Relaxed point defects in Ca2Ge7O16 (P-4b2)

Each is one defect in a periodic cell, named by the atoms that it adds and removes. Nearby atoms may have rearranged, and its site needn't be the most stable one. Unless it was free, the lattice is the bulk crystal's, which may come from another functional.

One interstitial Si atom (Ca8Ge28O64Si, charge +2), loosely relaxed in r2SCAN:
101
Lattice="0 0 9.3027 11.3725 0 0 0 11.3725 0" pbc="T T T"
Ge 4.175 9.78 0.018
Ca 3.95 2.021 0.219
O 8.937 6.033 0.998
O 3.797 8.241 1.02
O 9.459 8.732 1.025
O 5.75 9.931 1.031
O 8.156 0.368 1.116
O 1.96 2.695 1.066
O 11.345 4.381 1.134
O 2.422 5.406 1.064
O 7.531 2.789 1.183
Ge 6.376 4.557 1.18
O 0 7.128 1.216
O 5.796 1.157 1.383
O 10.783 1.517 1.389
O 3.461 10.953 1.365
O 0.855 9.798 1.535
O 6.574 7.351 1.627
O 4.726 3.821 1.696
Ge 9.542 0.617 2.231
Ge 10.734 9.078 2.207
Ge 0.82 2.166 2.291
Ge 11.364 5.712 2.296
Ge 4.976 7.754 2.253
Si 7.087 1.677 2.426
Ge 3.486 4.88 2.391
Ge 7.979 6.481 2.44
Ge 5.332 10.981 2.381
Ge 2.109 10.619 2.499
O 7.28 4.93 2.9
O 9.888 10.489 3.048
O 4.129 6.417 3.093
O 1.587 0.802 3.155
O 6.885 0.096 3.33
O 8.644 1.805 3.267
O 9.973 5.763 3.405
O 5.275 9.117 3.408
O 1.281 5.656 3.495
O 0.181 3.181 3.578
O 2.872 3.705 3.579
O 8.455 7.757 3.569
O 11.173 8.162 3.645
O 4.274 0.066 3.724
O 6.232 2.425 3.65
O 2.583 9.471 3.75
Ca 9.294 3.859 4.463
Ca 7.68 9.627 4.533
Ca 3.861 2.038 4.727
Ge 1.402 4.14 4.653
Ge 9.905 7.25 4.661
Ca 1.901 7.495 4.66
Ge 4.117 9.863 4.753
Ge 7.031 1.478 4.97
O 8.238 0.306 5.611
O 8.892 5.999 5.615
O 1.896 2.666 5.738
O 2.421 5.355 5.691
O 3.797 8.284 5.682
O 9.453 8.745 5.717
O 5.747 10.063 5.709
O 11.254 4.336 5.755
O 7.629 2.979 5.85
O -0.001 7.043 5.852
O 3.357 11.035 5.995
O 5.595 1.325 6.051
O 10.653 1.509 6.163
O 4.87 4.088 6.216
O 6.46 7.188 6.162
O 0.781 9.848 6.236
Ge 11.359 5.643 6.942
Ge 4.953 7.727 6.899
Ge 10.641 9.227 6.935
Ge 9.307 0.715 6.984
Ge 0.745 2.126 6.966
Ge 6.399 3.617 6.978
Ge 3.472 4.917 7.035
Ge 7.875 6.448 6.979
Ge 5.471 11.193 7.046
Ge 2.076 10.649 7.159
O 7.351 4.917 7.729
O 4.081 6.433 7.769
O 9.741 10.561 7.769
O 1.542 0.802 7.869
O 6.98 11.359 8.048
O 1.34 5.649 8.094
O 10.016 5.713 8.09
O 5.345 8.995 8.077
O 8.747 1.899 8.191
O 0.25 3.241 8.24
O 3.007 3.714 8.247
O 8.378 7.664 8.162
O 11.119 8.182 8.269
O 4.341 0.039 8.379
O 5.999 2.584 8.375
O 2.612 9.465 8.36
Ge 7.23 1.444 9.123
Ca 7.634 9.507 9.232
Ca 9.469 3.831 9.272
Ge 1.497 4.17 9.296
Ge 9.863 7.228 9.25
Ca 1.898 7.508 9.284

One interstitial Si atom (Ca8Ge28O64Si, charge +4), loosely relaxed in r2SCAN:
101
Lattice="0 0 9.3027 11.3725 0 0 0 11.3725 0" pbc="T T T"
Ge 7.245 1.53 0.049
Ge 4.128 9.84 0.048
Ca 3.929 1.987 0.052
Ca 7.445 9.382 0.053
O 8.204 0.239 1.041
O 2.018 2.69 1.036
O 2.513 5.359 0.971
O 8.862 6.011 0.972
O 9.357 8.682 1.035
O 3.172 11.132 1.041
O 10.987 1.232 1.053
O 11.364 4.317 1.083
O 0.011 7.052 1.082
O 0.39 10.141 1.057
O 7.694 2.975 1.165
O 3.678 8.395 1.165
O 5.755 1.353 1.256
O 5.619 10.014 1.255
O 4.972 4.068 1.547
O 6.4 7.3 1.543
Ge 0.786 2.097 2.151
Ge 0 5.685 2.201
Ge 10.587 9.273 2.153
Ge 6.466 3.506 2.333
Ge 3.597 4.931 2.301
Ge 7.774 6.438 2.299
Ge 4.906 7.864 2.332
Ge 5.685 11.37 2.365
Ge 8.749 0.428 2.675
Ge 2.618 10.937 2.671
O 7.321 4.902 3.099
O 4.052 6.467 3.099
O 1.566 0.847 3.181
O 9.808 10.522 3.184
O 1.321 5.619 3.383
O 10.054 5.749 3.384
O 4.285 0.053 3.508
O 0.233 3.161 3.471
O 3.069 3.696 3.478
O 8.303 7.672 3.476
O 11.14 8.208 3.471
O 7.087 11.314 3.508
O 8.723 1.874 3.671
O 6.052 2.432 3.694
O 5.32 8.937 3.693
O 2.646 9.494 3.669
Ge 1.564 4.11 4.446
Ge 9.807 7.257 4.445
Ca 9.336 3.918 4.473
Ca 2.038 7.448 4.473
Ca 3.919 2.032 4.823
Ca 7.453 9.335 4.824
Ge 4.113 9.809 4.849
Ge 7.258 1.563 4.853
O 1.876 2.645 5.627
O 2.434 5.317 5.603
O 8.938 6.051 5.603
O 9.496 8.721 5.628
O 8.208 0.231 5.827
O 7.673 3.069 5.82
O 11.315 4.283 5.79
O 0.058 7.085 5.791
O 3.699 8.303 5.818
O 3.162 11.138 5.827
O 5.75 1.318 5.913
O 5.621 10.05 5.913
O 10.526 1.56 6.117
O 0.846 9.809 6.113
O 4.905 4.052 6.199
O 6.469 7.319 6.196
Ge 0.431 2.619 6.623
Ge 10.943 8.746 6.622
Ge 0.001 5.683 6.932
Ge 6.44 3.597 6.998
Ge 3.507 4.904 6.964
Ge 7.866 6.466 6.965
Ge 4.934 7.775 6.995
Ge 9.273 0.783 7.147
Ge 2.097 10.585 7.145
Ge 5.688 11.37 7.096
O 4.07 6.4 7.749
O 7.303 4.972 7.753
O 1.356 5.616 8.042
O 10.017 5.754 8.042
O 2.977 3.677 8.132
O 8.397 7.693 8.132
O 4.32 0.007 8.214
O 1.232 0.384 8.245
O 10.139 10.986 8.248
O 7.055 11.362 8.214
O 8.681 2.016 8.261
O 6.012 2.511 8.326
O 0.239 3.168 8.255
O 11.134 8.203 8.256
O 5.361 8.858 8.326
O 2.691 9.354 8.261
Ca 9.384 3.927 9.244
Ge 1.531 4.126 9.248
Ge 9.843 7.245 9.249
Ca 1.992 7.441 9.243
Si 0 -0.001 9.301

One interstitial Si atom (Ca8Ge28O64Si), loosely relaxed in r2SCAN:
101
Lattice="0 0 9.3027 11.3725 0 0 0 11.3725 0" pbc="T T T"
Ge 1.871 4.687 0.024
Ca 7.588 9.508 0.003
Ge 4.185 9.899 0.021
Ca 3.532 1.861 0.062
Ca 1.783 7.819 0.156
Si 0.001 2.58 0.669
O 10.179 1.48 0.796
O 2.94 5.832 0.982
O 8.821 6.031 1.006
O 9.547 8.683 1.03
O 7.922 0.321 1.149
O 5.533 1.367 1.133
O 7.53 3.03 1.052
O 0.005 6.71 1.074
O 3.745 8.443 1.134
O 3.164 11.102 1.051
O 5.692 10.036 1.181
O 1.304 2.025 1.415
O 10.648 3.903 1.407
O 4.964 4.219 1.586
O 6.449 7.284 1.571
O 0.837 9.854 1.677
Ge 9.291 0.815 2.244
Ge 11.268 5.381 2.244
Ge 5.756 0.044 2.293
Ge 6.438 3.586 2.32
Ge 4.951 7.889 2.319
Ge 10.634 9.283 2.306
Ge 3.641 5.078 2.431
Ge 7.813 6.458 2.393
Ge 2.301 10.609 2.506
O 9.595 10.55 2.985
Ge 0.36 1.455 3.093
O 7.307 4.926 3.142
O 1.356 5.499 3.283
O 4.141 6.567 3.272
O 4.359 11.289 3.422
O 8.693 1.988 3.471
O 3.096 3.726 3.476
O 10.064 5.653 3.5
O 1.874 0.607 3.573
O 5.981 2.451 3.586
O 8.424 7.643 3.563
O 11.135 8.155 3.56
O 2.788 9.311 3.602
O 6.971 11.367 3.565
O 5.493 8.889 3.663
O 0.315 3.13 3.803
Ca 1.992 7.428 4.515
Ge 7.248 1.508 4.604
Ca 3.853 1.825 4.584
Ge 1.631 4.096 4.6
Ge 9.937 7.195 4.616
Ca 9.564 3.791 4.699
Ca 7.623 9.504 4.669
Ge 4.243 9.829 4.679
O 2.556 5.374 5.576
O 8.215 0.304 5.658
O 2.056 2.654 5.749
O 7.665 3.018 5.654
O 8.972 5.992 5.688
O 0.1 6.939 5.698
O 3.761 8.348 5.748
O 9.534 8.707 5.71
O 3.32 11.078 5.742
O 5.736 1.389 5.841
O 5.716 10.037 5.867
O 4.95 4.063 6.021
O 0.153 4.212 6.076
O 6.556 7.414 6.123
O 10.582 1.59 6.155
O 0.77 9.95 6.231
Ge 6.414 3.466 6.832
Ge 0.712 2.254 6.862
Ge 3.676 4.958 6.898
Ge 7.83 6.477 6.938
Ge 5.009 7.875 6.906
Ge 10.646 9.325 6.948
Ge 5.629 0.036 6.98
Ge 9.204 0.797 7.026
Ge 0.137 5.751 6.986
Ge 2.177 10.721 7.046
O 7.266 4.91 7.606
O 4.369 6.391 7.65
O 1.617 0.91 7.732
O 9.731 10.633 7.78
O 1.58 5.989 7.993
O 6.962 0.015 8.143
O 8.512 2.013 8.116
O 10.175 5.708 8.136
O 4.306 0.049 8.165
O 5.886 2.547 8.247
O 3.1 3.846 8.166
O 8.39 7.611 8.193
O 11.107 8.194 8.232
O 2.67 9.496 8.24
O 5.396 8.908 8.286
O 0.046 2.969 8.383
Ca 8.972 4.068 9.036
Ge 7.066 1.532 9.295
Ge 9.889 7.187 9.276

One interstitial Si atom (Ca8Ge28O64Si, charge +1, atomic moments summing to 0.8 μB), loosely relaxed in r2SCAN:
101
Lattice="0 0 9.3027 11.3725 0 0 0 11.3725 0" pbc="T T T"
Ca 7.587 9.513 0.001
Ge 4.194 9.865 0.015
Ca 3.596 1.828 0.058
Ca 1.746 7.839 0.157
Si 0.099 2.657 0.674
O 10.182 1.695 0.784
O 7.491 3.043 1.047
O 8.837 6.021 1.049
O 9.51 8.696 1.042
O 8.014 0.336 1.083
O 5.56 1.328 1.126
O 2.707 5.699 1.066
O 11.363 6.796 1.102
O 3.744 8.385 1.101
O 3.181 11.071 1.056
O 5.69 10.008 1.191
O 10.916 4.086 1.309
O 1.414 2.105 1.384
O 4.881 4.163 1.58
O 6.436 7.265 1.559
O 0.836 9.832 1.657
Ge 9.329 0.855 2.206
Ge 5.724 0.016 2.303
Ge 6.393 3.584 2.313
Ge 11.259 5.531 2.319
Ge 4.945 7.872 2.308
Ge 10.624 9.286 2.296
Ge 7.789 6.455 2.406
Ge 3.596 5.023 2.473
Ge 2.287 10.584 2.496
O 9.652 10.602 2.97
Ge 0.382 1.467 3.073
O 7.238 4.931 3.138
O 4.102 6.543 3.227
O 8.709 1.999 3.444
O 1.317 5.534 3.377
O 4.352 11.282 3.442
O 3.04 3.712 3.532
O 10.007 5.663 3.53
O 6.991 11.363 3.518
O 1.862 0.587 3.562
O 5.965 2.433 3.571
O 8.384 7.643 3.582
O 11.101 8.15 3.557
O 2.786 9.292 3.589
O 5.474 8.868 3.66
O 0.302 3.107 3.816
Ge 7.257 1.5 4.569
Ca 3.845 1.816 4.601
Ge 9.892 7.226 4.64
Ca 1.976 7.451 4.561
Ca 9.57 3.776 4.724
Ge 1.578 4.112 4.657
Ca 7.602 9.512 4.657
Ge 4.233 9.813 4.678
O 8.231 0.3 5.624
O 7.679 2.994 5.63
O 2.573 5.379 5.598
O 8.988 5.997 5.732
O 0.07 7.009 5.723
O 9.495 8.734 5.718
O 3.304 11.062 5.737
O 5.75 1.371 5.828
O 2.038 2.654 5.781
O 3.759 8.339 5.756
O 5.709 10.014 5.867
O 5.023 4.048 5.979
O 0.139 4.276 6.025
O 6.546 7.367 6.122
O 10.564 1.622 6.218
O 0.763 9.924 6.226
Ge 6.46 3.421 6.839
Ge 3.776 4.97 6.821
Ge 0.742 2.161 6.882
Ge 5.021 7.879 6.905
Ge 10.627 9.328 6.948
Ge 5.642 0.023 6.972
Ge 9.16 0.787 7.032
Ge 0.052 5.784 6.966
Ge 7.813 6.449 6.966
Ge 2.179 10.669 7.04
O 7.286 4.866 7.631
O 4.366 6.394 7.661
O 1.619 0.844 7.763
O 9.741 10.65 7.792
O 1.498 5.985 8.003
O 6.998 0.015 8.112
O 8.493 2.046 8.093
O 3.203 3.846 8.114
O 4.324 0.017 8.162
O 5.87 2.51 8.236
O 10.151 5.704 8.17
O 8.356 7.593 8.219
O 11.073 8.195 8.235
O 2.684 9.46 8.234
O 5.416 8.896 8.289
O 0.267 3.078 8.384
Ca 8.999 4.051 9.11
Ge 1.939 4.649 9.129
Ge 7.076 1.527 9.291
Ge 9.857 7.199 9.294

One interstitial Si atom (Ca8Ge28O64Si, charge +3, atomic moments summing to 0.8 μB), loosely relaxed in r2SCAN:
101
Lattice="0 0 9.3027 11.3725 0 0 0 11.3725 0" pbc="T T T"
Ca 3.925 1.994 0.179
O 8.892 5.976 0.996
O 3.811 8.229 0.994
O 5.784 9.9 1.013
O 1.997 2.724 1.076
O 2.433 5.438 1.051
O 9.402 8.681 1.058
O 8.138 0.493 1.157
O 7.495 2.86 1.194
O 0 4.377 1.154
O 11.33 7.111 1.226
O 5.803 1.156 1.345
O 3.479 10.932 1.347
O 10.787 1.564 1.375
Ge 6.444 4.453 1.407
O 0.859 9.747 1.519
O 4.747 3.942 1.648
O 6.503 7.132 1.613
Ge 9.584 0.642 2.246
Ge 4.966 7.747 2.246
Ge 10.726 9.048 2.193
Ge 0.844 2.182 2.279
Ge 11.354 5.703 2.318
Si 7.127 1.61 2.402
Ge 3.446 4.947 2.414
Ge 5.341 10.958 2.355
Ge 8.015 6.482 2.461
Ge 2.111 10.599 2.467
O 7.296 4.92 2.961
O 9.895 10.487 3.012
O 1.57 0.781 3.114
O 4.096 6.454 3.132
O 6.891 0.079 3.307
O 8.664 1.819 3.27
O 9.941 5.748 3.411
O 5.294 9.11 3.382
O 1.297 5.657 3.488
O 6.248 2.406 3.602
O 0.219 3.181 3.587
O 2.912 3.715 3.572
O 8.414 7.746 3.605
O 11.137 8.144 3.649
O 4.286 0.058 3.699
O 2.59 9.465 3.728
Ca 9.389 3.802 4.544
Ca 7.693 9.655 4.533
Ca 3.861 2.017 4.719
Ge 1.437 4.143 4.663
Ge 9.881 7.245 4.695
Ca 1.88 7.518 4.68
Ge 4.124 9.858 4.729
Ge 7.029 1.517 4.968
O 8.241 0.344 5.596
O 8.886 5.972 5.647
O 1.915 2.663 5.736
O 2.429 5.369 5.686
O 3.8 8.288 5.663
O 9.436 8.746 5.734
O 5.754 10.068 5.679
O 7.611 3.024 5.848
O 11.292 4.34 5.773
O 11.351 7.043 5.868
O 5.596 1.338 6.044
O 3.371 11.031 5.983
O 6.455 7.172 6.143
O 10.628 1.572 6.175
O 4.863 4.098 6.197
O 0.782 9.828 6.235
Ge 4.953 7.727 6.879
Ge 10.637 9.229 6.943
Ge 9.295 0.738 6.985
Ge 0.755 2.136 6.963
Ge 6.378 3.641 6.982
Ge 3.48 4.933 7.03
Ge 11.358 5.648 6.961
Ge 7.845 6.432 6.992
Ge 5.458 11.187 7.015
Ge 2.082 10.643 7.143
O 7.269 4.945 7.81
O 4.093 6.441 7.767
O 9.737 10.581 7.763
O 1.538 0.795 7.852
O 6.976 0.003 8.019
O 5.363 9.004 8.043
O 1.343 5.672 8.102
O 10.013 5.684 8.11
O 8.711 1.916 8.193
O 3.017 3.73 8.244
O 8.357 7.641 8.176
O 0.276 3.244 8.251
O 11.081 8.186 8.291
O 2.626 9.463 8.344
O 4.356 0.033 8.371
O 5.963 2.614 8.38
Ge 7.176 1.457 9.091
Ca 7.662 9.535 9.165
Ca 9.532 3.778 9.289
Ge 1.518 4.192 9.294
Ge 9.833 7.196 9.254
Ca 1.866 7.545 9.302
Ge 4.195 9.764 9.297
